Relaxed surfaces of Ba2CaP2 (Cmc21)

Miller indices refer to the conventional cell with roughly a = 4.7 Å, b = 17.6 Å, c = 7.9 Å. A slab's termination, or an adsorbate's site, needn't be the most stable one. Unless it was free, the lattice is the bulk crystal's, which may come from another functional.

A (130) slab (12 Ba, 6 Ca and 12 P atoms), relaxed in r2SCAN:
30
Lattice="8.2166 0 0 0 11.2757 0 0 0 25.7564" pbc="T T F"
Ba 6.291 4.869 8.026
Ca 4.856 1.524 8.219
P 7.573 2.07 8.67
Ba 7.391 9.855 9.031
P 4.222 10.299 9.234
P 0.033 6.79 9.377
P 3.802 3.774 9.733
Ba 3.176 7.249 9.873
Ca 0.965 4.171 9.956
Ba 1.986 0.872 10.538
Ba 6.097 2.122 11.537
Ca 4.927 10.003 11.925
P 7.757 10.475 12.24
Ba 7.413 6.927 12.467
P 0.191 3.83 12.803
P 4.299 7.446 12.953
Ba 3.305 4.349 13.289
P 3.648 0.801 13.517
Ca 0.819 1.273 13.832
Ba 1.989 9.154 14.219
Ba 6.094 10.403 15.218
Ca 5.073 7.105 15.8
Ba 7.285 4.026 15.883
P 7.911 7.501 16.024
P 4.141 4.486 16.379
P 0.114 0.977 16.522
Ba 3.282 1.421 16.726
P 3.464 9.206 17.086
Ca 0.747 9.752 17.538
Ba 2.183 6.407 17.73

A (001) slab (8 Ba, 4 Ca and 8 P atoms), relaxed in r2SCAN with the first 8 atoms held:
20
Lattice="4.6628 0 0 -2.3314 8.8444 0 0 0 31.0628" pbc="T T F"
Ba 0 5.253 13.333
P 2.331 7.864 13.65
P 2.331 3.09 14.25
Ca 0 1.659 14.946
Ba 0 8.026 16.117
Ba 2.331 3.592 17.441
P 0 0.981 17.759
P 0 5.755 18.358
Ba 0 8.295 8.008
Ba 2.331 3.58 9.287
P 0 0.991 9.487
P 0 5.796 10.015
Ca 2.331 7.193 10.858
Ba 2.331 0.795 12.117
Ca 2.331 7.159 19.08
Ba 2.331 0.854 20.29
P 2.331 7.943 21.779
Ba 0 5.434 21.884
P 2.331 3.1 22.482
Ca 0 1.605 23.176

A (011) slab (12 Ba, 6 Ca and 12 P atoms), relaxed in r2SCAN with the first 10 atoms held:
30
Lattice="4.6628 0 0 0 19.5039 0 0 0 26.3574" pbc="T T F"
P 2.331 16.755 11.626
Ba 2.331 1.583 11.672
Ba 0 14.407 11.705
Ca 0 18.346 11.655
Ba 0 9.849 12.362
P 2.331 4.587 12.749
P 2.331 12.173 13.093
P 0 0.642 13.919
Ca 0 3.583 13.982
Ba 2.331 17.645 14.731
Ba 2.331 2.621 8.016
P 0 4.9 8.08
Ca 2.331 6.428 8.105
Ba 0 9.782 8.062
Ba 2.331 17.786 8.714
P 0 12.526 9.149
P 0 0.402 9.17
P 2.331 8.66 9.907
Ca 2.331 11.748 10.239
Ba 0 6.068 11.114
Ca 2.331 10.316 15.327
Ba 0 13.117 15.334
P 0 8.837 15.519
Ba 2.331 6.243 15.814
Ba 2.331 2.073 16.446
P 0 16.03 16.445
P 0 4.133 16.653
P 2.331 12.149 17.545
Ca 2.331 15.019 17.69
Ba 0 10.336 18.352
